Relaxed point defects in LaTaP2SO12 (Cc)

Each is one defect in a periodic cell, named by the atoms that it adds and removes. Nearby atoms may have rearranged, and its site needn't be the most stable one. Unless it was free, the lattice is the bulk crystal's, which may come from another functional.

Ta in place of one O atom (La6O71P12S6Ta7, charge -1), loosely relaxed in r2SCAN:
102
Lattice="-5.5057 0 7.4718 10.5235 0 7.3684 2.5089 13.4991 7.4201" pbc="T T T"
O 1.192 5.292 3.085
O -0.184 0.729 4.394
O 0.255 3.593 4.628
O 3.486 5.762 5.609
O 1.306 8.061 5.753
O 5.495 1.334 5.914
Ta -0.404 2.255 5.947
Ta 2.008 1.175 6.658
O 3.937 8.411 6.735
P 5.191 0.279 6.918
O -1.619 0.774 7.044
O 6.499 5.29 7.044
O -1.295 3.706 7.107
La 2.449 6.707 7.427
O 1.716 4.587 7.764
P 1.321 3.143 8.028
P 1.609 12.128 8.078
O 2.814 2.255 8.209
S -2.256 0.537 8.346
O 5.253 3.676 8.316
S 5.738 5.1 8.32
O 5.312 9.79 8.29
O 2.944 11.321 8.268
O 5.303 0.873 8.358
O -2.562 5.494 8.377
O 4.609 5.995 8.374
O -3.496 1.26 8.491
O 8.677 7.586 9.297
O 0.644 3.051 9.369
Ta 4.538 11.104 9.423
O 0.874 12.144 9.38
O -1.375 0.812 9.46
O 10.603 3.244 9.516
O 6.609 5.276 9.461
O 2.557 7.752 9.541
Ta 4.518 2.181 9.551
O 3.611 9.801 10.534
O 3.559 0.854 10.589
O 6.064 2.186 10.643
P 10.508 4.239 10.633
O 9.256 5.052 10.606
P 2.415 8.781 10.615
O 1.117 9.506 10.627
O 6.089 11.08 10.615
O 3.682 12.671 10.567
O 1.072 0.508 10.685
O 3.612 3.686 10.665
O -1.943 6.765 10.789
La -0.434 2.247 11.202
O -0.902 4.534 11.219
La 7.731 6.636 11.198
La -0.216 11.347 11.224
O 7.237 0.068 11.259
O 6.949 8.882 11.474
P 6.979 1.461 11.801
P -1.197 5.863 11.839
P 6.751 10.324 11.827
S 3.007 12.935 11.864
O 8.236 2.268 12.038
S 2.961 3.86 12.016
O 2.591 8.061 12.013
S 10.975 8.398 12.006
O 1.759 3.084 12.101
O 2.638 5.321 12.099
O 9.739 7.665 12.056
O 10.668 9.869 12.088
O 8.143 11.018 12.076
O 0.164 6.594 12.167
O 2.123 11.851 12.227
O 4.109 13.016 12.897
O 6.043 1.4 12.977
O 5.868 10.544 13.015
O 3.907 3.548 13.061
Ta 1.793 6.819 13.227
Ta 9.741 11.316 13.196
O 8.047 5.619 13.28
O -0.118 10.275 13.327
O 6.286 13.22 14.216
O 0.93 8.188 14.267
P -0.301 9.172 14.318
O 8.744 12.621 14.264
O 6.697 3.842 14.426
P 7.975 4.615 14.396
O 3.358 6.847 14.395
O 11.273 11.328 14.393
O 8.944 9.837 14.477
La 5.073 2.254 14.855
La 4.835 11.322 14.902
O 12.401 13.49 14.892
O 4.276 9.068 15.093
P 4.05 7.655 15.565
O 6.97 10.493 15.7
O 5.427 6.947 15.825
S 8.186 9.719 15.764
O -0.064 12.552 15.805
O 7.876 8.271 15.895
Ta 7.056 6.653 16.926
O 9.007 10.139 16.878
O 5.085 12.247 17.06
P 4.885 13.307 18.1
O 6.174 8.202 18.187
O 5.036 12.612 19.518

Ta in place of one O atom (La6O71P12S6Ta7, charge +2, atomic moments summing to 0.6 μB), loosely relaxed in r2SCAN:
102
Lattice="-5.5057 0 7.4718 10.5235 0 7.3684 2.5089 13.4991 7.4201" pbc="T T T"
O 1.238 5.402 3.145
O 0.376 0.992 4.537
O 0.165 3.801 4.669
O -2.21 2.043 4.832
O 3.473 5.892 5.488
O 1.429 8.317 5.702
O 5.292 1.214 5.759
Ta -0.511 2.464 5.754
P 5.067 0.22 6.851
O -1.523 3.588 6.948
O 0.98 2.294 6.978
O 6.469 5.342 7.081
La 2.516 6.819 7.293
O 1.923 4.547 7.553
P 1.51 12.104 8.044
P 1.666 3.19 8.127
O 5.311 0.943 8.243
O 5.235 9.802 8.248
O -2.604 5.42 8.336
O 4.483 5.835 8.342
S -2.264 0.544 8.371
O -3.371 1.466 8.424
S 5.76 5.167 8.394
O 2.74 11.19 8.388
O 3.033 2.511 8.552
O 5.576 3.688 8.594
O 0.707 3.171 9.264
O 0.649 12.227 9.288
O 2.414 7.863 9.435
O 6.573 5.66 9.476
Ta 4.389 11.044 9.48
O -1.476 0.569 9.585
Ta 4.661 2.106 9.584
O 10.776 3.261 9.628
O 1.226 0.555 10.356
O 9.255 5.099 10.448
O 6.027 11.128 10.484
O 3.648 12.683 10.527
O 3.718 0.776 10.583
O 6.366 1.593 10.64
P 10.557 4.406 10.557
O -1.818 6.733 10.634
O 3.586 9.739 10.597
P 2.381 8.717 10.654
O 1.118 9.5 10.867
La -0.391 11.183 10.943
O 4.061 3.563 11.038
La -0.272 2.224 11.106
O -0.894 4.475 11.248
La 7.808 6.839 11.195
O 6.919 8.998 11.48
P -1.143 5.86 11.758
P 6.673 10.448 11.766
O 1.893 2.974 11.919
O 2.666 7.894 11.944
S 11.079 8.49 11.93
O 10.592 9.914 11.934
P 6.966 1.25 12.033
O 9.951 7.592 12.008
O 8.053 11.166 12
S 3.263 13.006 11.97
S 3.068 3.767 12.148
O 0.229 6.541 12.129
O 1.884 12.279 12.114
O 2.705 5.226 12.153
O -0.599 13.256 12.274
O 5.714 10.727 12.873
O 5.954 1.567 13.064
Ta 9.671 11.37 13.093
O 7.982 5.598 13.215
Ta 1.834 6.741 13.23
O 3.668 3.48 13.43
O 0.124 10.635 13.447
O -1.453 8.664 13.825
Ta 0.909 12.499 13.944
O 1.02 8.337 14.13
P -0.189 9.3 14.247
O 8.921 9.756 14.231
O 8.717 12.627 14.222
P 7.782 4.635 14.338
O 11.203 11.358 14.321
O 6.22 13.107 14.315
O 6.49 3.91 14.37
O 3.332 6.819 14.447
O 2.428 12.171 14.768
O 4.424 9.007 14.917
La 4.804 11.31 14.918
O 12.5 13.431 14.914
La 4.957 2.25 15.01
P 4.11 7.677 15.532
S 8.2 9.617 15.526
O 7.003 10.397 15.554
O -0.397 12.538 15.647
O 7.9 8.164 15.661
O 5.449 6.902 15.833
O 9.095 9.976 16.619
O 3.27 7.763 16.763
Ta 7.114 6.708 16.859
O 5.261 12.161 17.065
P 4.986 13.288 18.003
O 6.324 8.289 18.124
O 4.964 12.698 19.468

Ta in place of one O atom (La6O71P12S6Ta7, charge +4, atomic moments summing to 0.7 μB), loosely relaxed in r2SCAN:
102
Lattice="-5.5057 0 7.4718 10.5235 0 7.3684 2.5089 13.4991 7.4201" pbc="T T T"
O 1.265 5.302 3.286
O 0.052 3.658 4.813
O 0.672 1.069 5.033
O 3.629 5.727 5.585
O 1.201 7.757 5.716
O 4.379 1.16 5.797
Ta -0.966 2.44 5.841
Ta 2.419 0.999 6.413
O 4.007 8.479 6.646
O -1.874 3.71 6.823
P 5.022 0.219 6.931
O 6.407 5.197 6.925
O -1.397 0.889 7.126
La 2.609 6.741 7.422
O 9.969 0.064 7.635
O 1.94 4.424 7.584
P 1.531 3.002 7.734
O 5.47 1.078 8.114
O 2.869 2.082 8.104
P 1.572 12.214 8.214
S 5.805 5.098 8.281
O 5.357 9.797 8.284
S -2.249 0.569 8.373
O -3.361 1.479 8.407
O 5.181 3.702 8.379
O -2.647 5.509 8.378
O 4.747 6.066 8.457
O 2.895 11.371 8.469
O 0.434 2.737 8.73
O 6.808 5.176 9.316
Ta 4.588 11.062 9.416
O -1.405 0.681 9.542
Ta 4.584 2.172 9.534
O 2.645 7.82 9.532
O 0.787 12.252 9.486
O 10.637 3.255 9.729
O 3.679 0.676 10.339
O 6.109 2.114 10.639
O 3.781 9.794 10.603
O 6.129 11.233 10.602
O 3.553 3.476 10.659
P 10.523 4.365 10.726
O 9.28 5.173 10.704
P 2.552 8.785 10.665
O 1.315 9.604 10.747
O -1.922 6.802 10.782
O 1.233 0.709 10.853
La -0.374 2.355 10.936
O 3.773 12.781 10.864
O -0.875 4.572 11.06
La 7.61 6.799 11.064
La -0.278 11.18 11.22
O 6.834 8.983 11.427
P 6.796 1.311 11.832
P -1.122 5.876 11.778
P 6.832 10.434 11.785
O 8.283 1.975 11.936
O 8.316 10.964 11.917
O 1.582 3.186 12.032
S 2.893 3.781 12.015
O 9.602 7.85 11.981
O 2.714 8.001 12.033
S 10.943 8.344 12.028
O 2.776 5.256 12.06
O 0.263 6.571 12.061
S 3.132 13.03 12.133
O 10.877 9.843 12.274
O 1.835 12.499 12.326
O 6.104 1.615 13.093
O 3.737 3.288 13.064
O 6.123 10.787 13.062
Ta 9.827 11.285 13.126
Ta 1.842 6.762 13.192
O 7.722 5.848 13.252
O 4.088 12.667 13.288
O 0.112 10.283 13.351
O 8.623 12.795 13.913
O 0.986 8.114 14.274
P -0.189 9.164 14.288
O 6.214 4.19 14.436
P 7.522 4.881 14.358
O 3.326 6.565 14.446
O 8.882 9.909 14.422
O 11.213 11.5 14.476
O 4.496 8.719 14.8
O 6.166 13.104 14.755
La 4.94 2.335 15.023
La 4.983 10.872 15.06
P 4.07 7.45 15.506
O -0.176 12.652 15.675
O 7.749 8.27 15.798
S 8.281 9.665 15.774
O 5.381 6.717 15.95
O 7.176 10.599 15.972
O 3.172 7.701 16.672
O 9.284 9.813 16.8
Ta 7.035 6.701 17.002
O 4.714 12.276 16.957
P 4.887 13.282 18.049
O 6.137 8.211 18.186
O 9.46 13.398 18.843
O 5.161 12.538 19.411

P in place of one O atom (La6O71P13S6Ta6, charge +1), loosely relaxed in r2SCAN:
102
Lattice="-5.5057 0 7.4718 10.5235 0 7.3684 2.5089 13.4991 7.4201" pbc="T T T"
O 1.145 5.37 3.133
O 0.184 0.901 4.497
O 0.405 3.497 4.611
Ta -0.834 2.402 5.591
O 3.456 5.925 5.589
O 1.437 8.15 5.66
O 5.474 1.22 5.973
O -1.624 3.75 6.694
P 5.224 0.129 6.962
O 6.417 5.311 7.002
O 3.974 8.403 7.092
O 0.521 2.138 7.254
O 1.63 4.387 7.435
La 2.4 6.722 7.432
P -0.352 0.647 7.465
O 9.898 0.062 7.599
P 1.615 12.144 8.068
O -3.252 1.625 8.196
P 1.488 3.139 8.226
O 5.461 10.036 8.229
O 5.371 3.592 8.319
S 5.704 5.067 8.295
O 2.988 11.397 8.297
O 5.247 0.813 8.387
O 2.821 2.365 8.361
O -2.611 5.368 8.383
O 4.472 5.81 8.363
S -2.215 0.788 8.754
O 0.77 12.044 9.293
O 6.574 5.351 9.414
Ta 4.468 2.151 9.488
O 0.73 3.22 9.49
O 10.593 3.328 9.504
Ta 4.542 11.146 9.476
O 2.51 7.655 9.586
O -1.935 1.096 10.152
O 3.712 9.705 10.447
O 1.033 0.568 10.505
O 3.529 0.857 10.558
P 2.464 8.74 10.61
O 1.222 9.55 10.628
O 3.588 12.603 10.638
O 6.007 2.204 10.669
O 3.647 3.712 10.666
P 10.544 4.289 10.651
O -1.913 6.732 10.706
O 6.066 11.2 10.683
O 9.208 4.907 10.895
La 7.719 6.738 11.14
La -0.3 11.212 11.146
O 7.161 9.011 11.184
La -0.265 2.335 11.439
O -0.848 4.566 11.361
P 6.696 1.294 11.74
P -1.178 5.943 11.849
P 6.815 10.344 11.776
S 11.038 8.41 11.945
O 8.109 2.002 12.027
S 3.037 3.9 12.024
O 9.857 7.592 12.038
O 2.641 8.073 12.032
O 10.652 9.862 12.002
S 2.97 12.923 11.952
O 2.517 5.3 12.059
O 8.139 11.116 12.129
O 1.732 12.2 12.141
O 1.946 2.973 12.214
O 0.151 6.718 12.152
O 5.904 1.311 12.991
O 5.935 10.259 12.979
O 3.912 12.648 13.016
O 4.036 3.744 13.05
Ta 1.788 6.852 13.227
O -0.265 10.136 13.23
Ta 9.793 11.333 13.162
O 7.796 5.888 13.329
O 6.442 12.913 14.231
O 6.427 4.003 14.286
P 7.695 4.771 14.309
O 3.374 6.77 14.349
O 0.961 8.217 14.31
O 11.407 11.387 14.261
O 8.938 12.62 14.349
P -0.285 9.19 14.386
O 9.033 9.785 14.4
La 4.923 11.223 14.811
La 4.962 2.305 14.863
O 4.3 8.986 15.064
P 4.109 7.564 15.497
O 5.501 6.867 15.718
O 7.92 8.151 15.734
S 8.268 9.608 15.673
O 7.067 10.401 15.678
O -0.054 12.835 16.005
O 3.302 7.41 16.741
O 9.108 9.904 16.81
Ta 7.072 6.683 16.88
O 5.044 12.288 16.948
P 4.834 13.323 18.001
O 6.215 8.218 18.094
O 9.473 13.449 18.58
O 4.954 12.644 19.419

P in place of one O atom (La6O71P13S6Ta6, charge +5), loosely relaxed in r2SCAN:
102
Lattice="-5.5057 0 7.4718 10.5235 0 7.3684 2.5089 13.4991 7.4201" pbc="T T T"
P -0.679 1.633 3.16
O 0.398 2.953 3.353
O -0.226 0.884 4.55
O 3.474 5.869 5.507
O 1.245 8.065 5.859
O 5.466 1.343 5.995
Ta -1.22 2.165 6.273
O 0.564 2.42 6.752
O -1.904 3.752 6.835
P 5.236 0.204 6.933
O 6.565 5.25 7.03
O 3.969 8.45 6.964
La 2.524 6.702 7.468
O 1.698 4.468 7.582
O -1.584 1.017 7.697
P 1.419 3.087 8.034
P 1.654 12.043 8.041
O 2.786 2.306 8.241
O 5.51 9.956 8.197
O 5.383 3.608 8.339
S 5.835 5.061 8.321
O -2.666 5.644 8.279
O 5.255 0.843 8.404
O 4.679 5.914 8.39
O 2.972 11.256 8.378
O -3.801 1.383 8.611
S -2.593 0.643 8.857
O 0.504 2.846 9.17
O 8.679 7.523 9.323
O 0.905 12.285 9.317
Ta 4.369 2.195 9.376
O 6.728 5.237 9.45
Ta 4.582 10.953 9.459
O 2.507 7.591 9.642
O -1.969 0.969 10.093
O 3.627 3.794 10.504
P 10.726 4.473 10.535
O 9.359 4.938 10.522
O 3.798 9.583 10.49
O 3.548 0.974 10.631
O -4.033 5.197 10.636
P 2.489 8.686 10.646
O 1.327 9.618 10.589
O 1.07 0.53 10.729
O -1.839 6.802 10.673
O 6.08 11.196 10.654
O 6.011 2.258 10.823
O 3.62 12.604 10.807
O 7.407 0.135 11.098
La 7.558 6.839 11.146
La -0.228 11.169 11.089
O -0.813 4.585 11.188
La -0.267 2.332 11.372
O 8.608 2.376 11.355
O 7.137 9.047 11.35
P 7.117 1.52 11.51
P -1.112 5.918 11.802
P 6.819 10.438 11.824
S 3.083 3.951 11.893
O 1.927 3.119 12.093
O 2.747 5.376 12.073
O 9.768 7.441 12.074
O 2.627 8.092 12.085
S 10.919 8.318 12.097
O 10.523 9.751 12.064
O 8.159 11.214 12.094
S 3.01 12.756 12.108
O 0.226 6.641 12.168
O 1.844 11.976 12.358
O 4.15 3.593 12.832
O 5.924 10.458 13.019
O 7.16 1.7 13.057
O 7.194 5.511 13.192
O -0.157 10.149 13.184
Ta 9.791 11.374 13.157
O 3.871 12.976 13.215
Ta 1.848 6.82 13.274
O 6.465 12.966 14.214
La 5.005 1.979 14.29
O 0.964 8.169 14.307
P -0.247 9.166 14.306
O 8.886 9.851 14.332
O 8.974 12.711 14.294
O 3.42 6.846 14.427
O 11.327 11.219 14.392
P 7.337 4.788 14.477
O 12.568 13.342 14.698
O 6.215 3.909 14.961
La 4.998 11.265 14.955
O 4.498 8.986 15.228
P 4.107 7.596 15.627
S 8.307 9.799 15.685
O 7.704 8.395 15.761
O 7.244 10.739 15.892
O 5.42 6.782 15.989
O -0.232 12.717 16.029
O 9.326 9.858 16.701
Ta 7.153 6.964 16.91
O 5.114 12.401 16.981
P 4.908 13.368 18.096
O 6.207 8.101 18.284
O 5.152 12.611 19.468

P in place of one O atom (La6O71P13S6Ta6, charge -1), loosely relaxed in r2SCAN:
102
Lattice="-5.5057 0 7.4718 10.5235 0 7.3684 2.5089 13.4991 7.4201" pbc="T T T"
O 1.117 5.369 3.055
O 0.189 0.96 4.415
O 0.099 3.662 4.567
O 3.425 5.761 5.597
O 5.213 1.306 5.838
O 1.384 8.266 5.768
Ta -0.649 2.353 5.854
O 1.137 2.717 6.722
O 3.983 8.447 6.681
P 5.179 0.251 6.894
O -1.568 3.682 6.937
O 6.551 5.284 7.104
P -0.502 0.35 7.32
La 2.47 6.815 7.425
O -3.182 1.396 7.988
P 1.575 3.216 8.123
O 1.87 4.691 8.064
P 1.582 11.991 8.075
O 5.346 0.957 8.294
O -2.663 5.462 8.342
O 4.597 6.019 8.302
O 2.845 11.104 8.34
O 5.324 3.721 8.411
S 5.742 5.151 8.357
O 5.292 9.746 8.356
S -2.174 0.453 8.456
O 2.92 2.463 8.504
O 0.534 2.884 9.145
O 0.72 12.04 9.292
Ta 4.548 2.167 9.537
O 10.733 3.226 9.482
O 6.55 5.436 9.519
Ta 4.472 11.076 9.479
O 2.613 7.792 9.553
O -1.907 0.699 9.885
O 9.177 4.99 10.394
P 10.48 4.274 10.525
O 3.602 12.722 10.462
O 3.677 0.776 10.561
O 6.204 2.208 10.588
O 6.029 11.118 10.648
O 1.172 0.554 10.714
P 2.406 8.769 10.665
O 1.078 9.446 10.659
O 3.572 9.814 10.68
O -1.919 6.709 10.767
O 3.835 3.609 10.932
La -0.423 2.194 11.114
La 7.79 6.738 11.144
O -0.95 4.469 11.247
O 7.188 0.023 11.286
La -0.231 11.287 11.25
O 7.126 8.98 11.374
P 6.86 1.403 11.777
P 6.755 10.363 11.823
S 3.057 13.012 11.826
O 1.684 3.166 11.924
P -1.21 5.814 11.853
O 2.559 8.004 12.036
S 11.003 8.387 12.014
O 10.428 9.769 12.027
O 1.903 12.165 12.049
S 2.956 3.797 12.126
O 9.938 7.414 12.1
O 8.076 11.176 12.12
O 8.179 2.128 12.212
O 2.754 5.28 12.24
O 0.167 6.501 12.211
O 4.103 12.769 12.799
O 5.857 1.409 12.882
O 5.861 10.387 13.012
O 7.9 5.698 13.241
Ta 9.725 11.355 13.17
O 3.602 3.331 13.333
Ta 1.807 6.776 13.28
O 0.018 10.297 13.404
O 8.958 12.817 14.185
O 6.447 3.948 14.312
P 7.739 4.686 14.331
O 0.948 8.149 14.324
O 11.3 11.256 14.302
O 3.381 6.843 14.434
P -0.247 9.181 14.361
O 6.467 12.909 14.363
O 8.854 9.975 14.514
La 4.748 11.395 14.774
La 5.071 2.124 14.898
O 12.52 13.345 14.947
O 4.186 9.133 14.976
P 4.086 7.742 15.52
O 6.773 10.278 15.721
O 5.506 7.101 15.768
S 8.099 9.744 15.789
O -0.315 12.554 15.837
O 8.035 8.248 15.924
O 3.299 7.675 16.788
Ta 7.069 6.718 16.914
O 8.838 10.271 16.918
O 5.04 12.292 16.942
P 4.949 13.284 18.052
O 6.237 8.238 18.199
O 5.127 12.519 19.421

P in place of one S atom (La6O72P13S5Ta6, charge -1), loosely relaxed in r2SCAN:
102
Lattice="-5.5057 0 7.4718 10.5235 0 7.3684 2.5089 13.4991 7.4201" pbc="T T T"
O 1.153 5.288 3.155
O 0.098 3.561 4.645
O 0.115 0.827 4.659
O 3.476 5.884 5.582
O 1.366 8.122 5.725
O 5.32 1.236 5.834
Ta -0.766 2.283 5.866
P 5.209 0.205 6.904
O -1.599 3.723 6.873
O 3.948 8.44 6.886
O -1.544 0.882 7.024
O 0.843 2.307 6.988
O 6.448 5.317 6.989
La 2.451 6.748 7.451
O 1.914 4.489 7.56
P 1.588 3.126 8.097
P 1.575 12.076 8.084
O 5.374 0.918 8.301
O 5.349 3.676 8.336
S 5.747 5.119 8.295
O 5.38 9.885 8.313
P -2.288 0.663 8.39
O -3.533 1.487 8.43
O 2.928 2.349 8.393
O -2.67 5.411 8.371
O 4.575 5.952 8.381
O 2.905 11.306 8.383
O 0.759 3.17 9.332
O 0.719 12.11 9.307
O 6.649 5.368 9.396
Ta 4.569 11.209 9.446
O -1.366 0.943 9.537
Ta 4.536 2.156 9.493
O 10.521 3.283 9.536
O 2.571 7.77 9.571
O 3.712 0.771 10.562
O 6.106 2.222 10.631
P 10.444 4.281 10.641
P 2.481 8.822 10.634
O 3.691 9.802 10.56
O 1.222 0.557 10.654
O 3.693 3.664 10.738
O 9.19 5.082 10.658
O -1.932 6.724 10.714
O 1.191 9.563 10.656
O 6.098 11.198 10.668
O 3.689 12.665 10.739
La -0.34 2.229 11.138
La 7.695 6.75 11.145
O 7.143 0.03 11.222
La -0.301 11.273 11.189
O -0.898 4.526 11.288
O 7.128 9.008 11.274
P 6.846 1.399 11.761
P -1.186 5.891 11.826
P 6.823 10.382 11.791
O 8.182 2.164 12.048
S 2.99 3.859 12.049
O 2.62 8.078 12.032
S 10.991 8.379 11.99
O 10.607 9.826 12.028
S 2.994 12.878 12.041
O 1.805 3.048 12.122
O 2.608 5.315 12.085
O 0.168 6.642 12.116
O 9.81 7.562 12.071
O 8.173 11.137 12.088
O 1.805 12.065 12.13
O 5.972 1.383 12.964
O 5.977 10.372 13.019
O 3.89 3.607 13.146
O 3.889 12.609 13.147
Ta 1.787 6.836 13.206
Ta 9.787 11.334 13.181
O 7.843 5.796 13.288
O -0.166 10.251 13.32
O 8.942 12.703 14.244
O 6.422 3.988 14.288
P 7.71 4.72 14.32
O 0.936 8.2 14.281
O 11.335 11.239 14.348
O 6.449 12.933 14.341
O 3.339 6.789 14.391
P -0.283 9.202 14.378
O 8.937 9.813 14.426
La 5.014 2.204 14.905
La 4.949 11.25 14.873
O 12.383 13.432 14.89
O 4.363 8.986 14.994
P 4.066 7.613 15.519
S 8.235 9.611 15.734
O 5.413 6.86 15.822
O 7.855 8.165 15.778
O 7.052 10.43 15.812
O -0.173 12.644 15.878
O 3.207 7.622 16.737
O 9.134 9.878 16.834
Ta 7.021 6.637 16.928
O 5.101 12.233 17.01
P 4.991 13.281 18.07
O 6.19 8.179 18.158
O 5.138 12.566 19.473

S in place of one O atom (La6O71P12S7Ta6, charge +2), loosely relaxed in r2SCAN:
102
Lattice="-5.5057 0 7.4718 10.5235 0 7.3684 2.5089 13.4991 7.4201" pbc="T T T"
P 0.63 3.754 3.043
S 2.142 2.249 3.088
O 0.137 3.568 4.503
O -0.055 0.781 4.813
O 3.409 5.975 5.557
Ta -0.786 2.399 5.772
O 1.194 7.922 5.776
O 5.293 1.301 5.877
O -1.58 3.842 6.755
P 5.176 0.193 6.873
O 0.713 2.291 6.987
O 6.462 5.346 7.034
O -1.885 1.067 7.137
O 3.888 8.47 7.087
O 1.903 4.422 7.46
La 2.44 6.707 7.523
O 9.878 0.081 7.569
P 1.55 3.103 8.07
P 1.512 12.203 8.126
O -2.577 5.583 8.218
O 5.302 0.859 8.307
O 5.327 3.654 8.289
S 5.755 5.091 8.334
O 5.342 10.071 8.307
O 2.863 2.284 8.351
S -2.22 0.699 8.507
O 4.607 5.954 8.459
O 2.853 11.435 8.458
O -3.409 1.72 8.918
O 0.734 3.186 9.316
O 0.632 12.217 9.328
Ta 4.489 2.151 9.444
O 10.151 3.38 9.383
O 8.803 7.138 9.355
O -1.187 0.869 9.471
O 6.673 5.252 9.45
Ta 4.431 11.169 9.567
O 2.47 7.704 9.662
O -4.25 5.139 10.422
O 3.655 9.75 10.547
O 3.677 0.817 10.583
O 6.034 2.256 10.649
O 3.603 3.773 10.599
O 1.168 9.642 10.638
O 1.197 0.598 10.745
O -1.934 6.754 10.672
P 2.379 8.794 10.671
O 5.988 11.315 10.744
O 3.543 12.667 10.836
La 7.466 6.876 11.136
O 7.079 9.104 11.071
La -0.388 11.284 11.195
O 7.057 0.057 11.311
La -0.117 2.4 11.308
O -0.814 4.626 11.348
P 6.77 1.447 11.77
P -1.197 5.985 11.844
P 6.792 10.419 11.764
S 3.091 4.027 11.979
O 2.491 5.396 12.005
S 10.866 8.255 12.03
O 8.126 2.208 12.059
O 9.632 7.495 12.064
O 2.55 8.171 12.106
O 10.569 9.722 12.07
O 8.148 11.142 12.069
O 0.108 6.792 12.178
O 1.686 12.022 12.25
S 2.872 12.828 12.158
O 2.079 3.039 12.334
O 4.201 3.995 12.923
O 5.947 1.495 13.025
O 5.994 10.237 13.017
O 7.487 5.589 13.106
Ta 9.793 11.335 13.151
O 3.787 12.57 13.241
Ta 1.726 6.902 13.27
O -0.295 10.203 13.293
O 8.936 12.73 14.177
O 6.436 12.896 14.229
P 7.636 4.714 14.312
O 11.337 11.38 14.345
O 3.336 6.842 14.37
O 0.882 8.251 14.383
P -0.356 9.244 14.433
O 8.946 9.838 14.415
La 4.673 2.354 14.656
O 6.49 3.829 14.651
La 4.984 11.178 14.899
O 4.234 8.974 15.353
P 4.065 7.504 15.591
O 5.468 6.818 15.722
S 8.279 9.697 15.738
O 7.754 8.279 15.77
O 7.166 10.601 15.868
O -0.335 12.888 15.927
Ta 7.072 6.739 16.84
O 9.226 9.826 16.813
O 5.031 12.353 16.914
P 4.961 13.315 18.052
O 6.071 8.002 18.198
O 5.154 12.505 19.396

S in place of one P atom (La6O72P11S7Ta6, charge +1), loosely relaxed in r2SCAN:
102
Lattice="-5.5057 0 7.4718 10.5235 0 7.3684 2.5089 13.4991 7.4201" pbc="T T T"
O 1.17 5.3 3.169
O 0.111 0.832 4.714
O 0.094 3.579 4.652
O 3.473 5.834 5.593
O 1.385 8.134 5.712
Ta -0.778 2.331 5.787
O 5.303 1.241 5.856
P 5.193 0.192 6.92
O -1.573 3.691 6.896
O 3.957 8.456 6.904
O 0.877 2.255 7.016
O 6.429 5.311 7.005
O -1.555 0.835 7.056
La 2.471 6.809 7.427
O 1.886 4.375 7.513
S 1.589 3.073 8.063
P 1.573 12.123 8.102
O 5.329 0.93 8.317
O 2.859 2.331 8.343
S 5.725 5.119 8.306
O 5.375 9.932 8.311
S -2.27 0.64 8.365
O -3.452 1.455 8.426
O 5.325 3.664 8.352
O -2.651 5.406 8.378
O 4.535 5.928 8.377
O 2.924 11.368 8.395
O 0.77 3.161 9.242
O 0.722 12.126 9.326
O 6.611 5.371 9.415
O -1.367 0.931 9.457
Ta 4.578 2.175 9.54
Ta 4.532 11.168 9.5
O 10.597 3.255 9.556
O 2.585 7.753 9.57
O 1.173 0.597 10.626
O 3.657 0.825 10.55
P 10.473 4.305 10.611
O 9.194 5.054 10.616
P 2.465 8.793 10.638
O 1.191 9.553 10.638
O 3.685 9.793 10.559
O 6.096 2.223 10.678
O 3.674 3.686 10.69
O -1.929 6.7 10.728
O 6.086 11.226 10.67
O 3.689 12.689 10.751
La 7.709 6.772 11.146
O 7.14 0.025 11.234
La -0.343 2.237 11.244
O 7.145 9.038 11.244
La -0.307 11.244 11.18
O -0.867 4.509 11.289
P 6.829 1.368 11.796
P -1.18 5.873 11.836
P 6.833 10.399 11.786
S 2.975 3.879 12.011
O 2.613 8.076 12.039
S 11.004 8.397 11.981
O 10.622 9.846 12.032
O 8.173 2.153 12.079
O 1.787 3.066 12.063
O 2.606 5.323 12.071
O 0.16 6.633 12.144
O 9.825 7.577 12.064
O 8.176 11.165 12.088
O 1.799 12.07 12.129
S 2.992 12.87 12.061
O 5.984 1.361 13.014
O 5.981 10.375 13.008
O 3.877 3.582 13.097
Ta 1.784 6.844 13.231
Ta 9.789 11.345 13.183
O 3.888 12.598 13.159
O 7.865 5.742 13.278
O -0.152 10.256 13.316
O 6.457 3.935 14.322
P 7.726 4.706 14.341
O 0.94 8.21 14.302
O 11.351 11.308 14.344
O 8.931 12.711 14.266
O 6.43 12.933 14.346
O 3.338 6.76 14.393
P -0.272 9.222 14.383
O 8.953 9.819 14.414
La 4.941 2.251 14.894
La 4.948 11.206 14.886
O 12.394 13.494 14.946
O 4.381 8.951 14.981
P 4.078 7.586 15.517
S 8.254 9.613 15.723
O 5.424 6.828 15.821
O 7.865 8.163 15.766
O 7.073 10.434 15.809
O -0.126 12.693 15.843
O 3.219 7.598 16.734
O 9.158 9.865 16.821
Ta 7.035 6.663 16.92
O 5.068 12.271 17.001
O 6.201 8.197 18.146
P 4.945 13.309 18.062
O 5.092 12.616 19.468
